Relaxed surfaces of Se3TeCd4 (I-42m)

Miller indices refer to the conventional cell with roughly a = 6.2 Å, c = 12.5 Å. A slab's termination, or an adsorbate's site, needn't be the most stable one. Unless it was free, the lattice is the bulk crystal's, which may come from another functional.

A (110) slab (12 Cd, 9 Se and 3 Te atoms), relaxed in r2SCAN with the first 8 atoms held:
24
Lattice="7.6316 0 0 -2.5236 7.2022 0 0 0 25.5127" pbc="T T F"
Se 0 0 11.605
Cd -0.093 2.655 11.605
Te 2.554 3.601 11.605
Cd 2.571 6.412 11.605
Cd -1.209 6.27 13.717
Se 3.816 0 13.812
Se -1.262 3.601 13.812
Cd 3.869 2.668 13.908
Te -2.427 7.134 6.91
Se 2.606 3.565 7.032
Cd 0.351 2.543 7.775
Cd 2.824 6.03 7.775
Cd 3.819 2.704 9.2
Cd -1.303 6.336 9.36
Se 3.762 0.036 9.451
Se 6.318 3.64 9.451
Te 7.598 0.024 15.988
Se 2.536 3.614 16.024
Cd -0.023 2.839 16.083
Cd 2.421 6.285 16.083
Cd 4.185 2.444 17.687
Cd -0.853 6.017 17.794
Se -1.175 3.517 18.36
Se 1.401 7.149 18.36

A (102) slab (20 Cd, 15 Se and 5 Te atoms), relaxed in r2SCAN:
40
Lattice="6.2435 0 0 0 17.6331 0 0 0 23.3713" pbc="T T F"
Te 0.032 4.394 6.937
Se 6.231 17.551 7.139
Se 0.039 8.766 7.154
Se 0.056 13.28 7.166
Cd 5.179 11.026 7.743
Cd 5.006 2.1 7.808
Cd 4.931 6.653 7.803
Cd 4.993 15.396 7.879
Cd 1.485 17.612 9.306
Cd 1.438 4.372 9.373
Cd 1.385 8.697 9.422
Se 2.989 2.186 9.461
Se 2.993 6.559 9.533
Te 3.003 11.012 9.461
Cd 1.34 13.3 9.467
Se 2.987 15.409 9.537
Cd 4.501 2.263 11.644
Se 6.158 4.378 11.614
Cd 4.646 6.594 11.638
Se 6.173 8.79 11.686
Cd 4.646 10.986 11.734
Cd 4.501 15.318 11.727
Te 6.166 17.607 11.686
Se 6.158 13.203 11.757
Se 2.987 2.171 13.834
Se 2.993 11.022 13.838
Cd 1.34 4.281 13.904
Te 3.003 6.568 13.91
Cd 1.385 8.884 13.95
Se 2.989 15.395 13.91
Cd 1.438 13.208 13.999
Cd 1.485 17.601 14.065
Cd 4.993 2.185 15.493
Cd 5.179 6.554 15.629
Cd 4.931 10.928 15.569
Cd 5.006 15.48 15.564
Se 6.231 0.03 16.232
Se 0.056 4.301 16.206
Se 0.039 8.814 16.217
Te 0.032 13.187 16.435

A (001) slab (12 Cd, 9 Se and 3 Te atoms), relaxed in r2SCAN with the first 14 atoms held:
24
Lattice="6.2435 0 0 0 6.2435 0 0 0 33.0549" pbc="T T F"
Te 0 0 11.803
Se 3.122 3.122 11.803
Cd 1.628 1.628 13.415
Cd 4.615 4.615 13.415
Se 3.122 0 14.915
Se 0 3.122 14.915
Cd 4.75 1.493 16.415
Cd 1.493 4.75 16.415
Se 0 0 18.028
Te 3.122 3.122 18.028
Cd 1.493 1.493 19.64
Cd 4.75 4.75 19.64
Se 3.122 0 21.14
Se 0 3.122 21.14
Cd 1.505 1.505 8.493
Se 6.082 3.3 8.626
Se 3.3 6.082 8.626
Cd 4.624 1.632 10.169
Cd 1.632 4.624 10.169
Cd 4.656 1.594 22.658
Cd 1.594 4.656 22.658
Se 3.332 3.332 24.215
Te 5.993 5.993 24.412
Cd 1.604 1.604 24.463

A (103) slab (24 Cd, 18 Se and 6 Te atoms), relaxed in r2SCAN with the first 18 atoms held:
48
Lattice="11.6706 0 0 3.3401 12.032 0 0 0 24.7484" pbc="T T F"
Se 6.66 1.391 10.646
Se 8.33 7.407 10.646
Cd 9.118 2.258 11.162
Cd 10.788 8.274 11.162
Se 10.826 0.235 11.51
Se 12.496 6.251 11.51
Cd 1.589 1.249 11.933
Cd 3.259 7.265 11.933
Te 4.99 5.094 12.374
Te 6.66 11.11 12.374
Cd 5.923 0.046 12.815
Cd 7.593 6.062 12.815
Se 9.156 3.938 13.238
Se 10.826 9.954 13.238
Cd 11.662 4.792 13.586
Cd 13.332 10.808 13.586
Se 1.65 2.782 14.102
Se 3.32 8.798 14.102
Se 11.542 0.178 7.06
Se 5.875 4.685 7.93
Se 7.442 10.741 7.933
Cd 2.118 0.36 8.097
Te 9.974 3.332 8.628
Cd 4.836 6.758 8.724
Te 11.624 9.44 8.732
Cd 9.696 11.349 9.033
Cd 8.192 5.326 9.078
Cd 13.876 11.048 9.06
Se 2.505 2.514 9.749
Cd 12.224 4.265 9.833
Se 4.036 8.78 9.87
Cd 4.98 3.366 10.098
Cd 6.654 9.486 10.086
Cd 4.121 3.594 14.647
Cd 5.82 9.723 14.666
Cd 8.413 2.062 14.918
Se 7.693 7.765 14.876
Se 5.821 1.601 14.999
Cd 0.851 0.87 15.702
Cd 2.366 6.919 15.685
Cd 10.401 8.806 15.678
Te 11.445 6.224 16.011
Cd 5.974 6.439 16.026
Te 9.912 0.151 16.113
Cd 8.357 11.607 16.663
Se 4.023 5.184 16.818
Se 5.801 11.214 16.813
Se 10.157 10.263 17.717
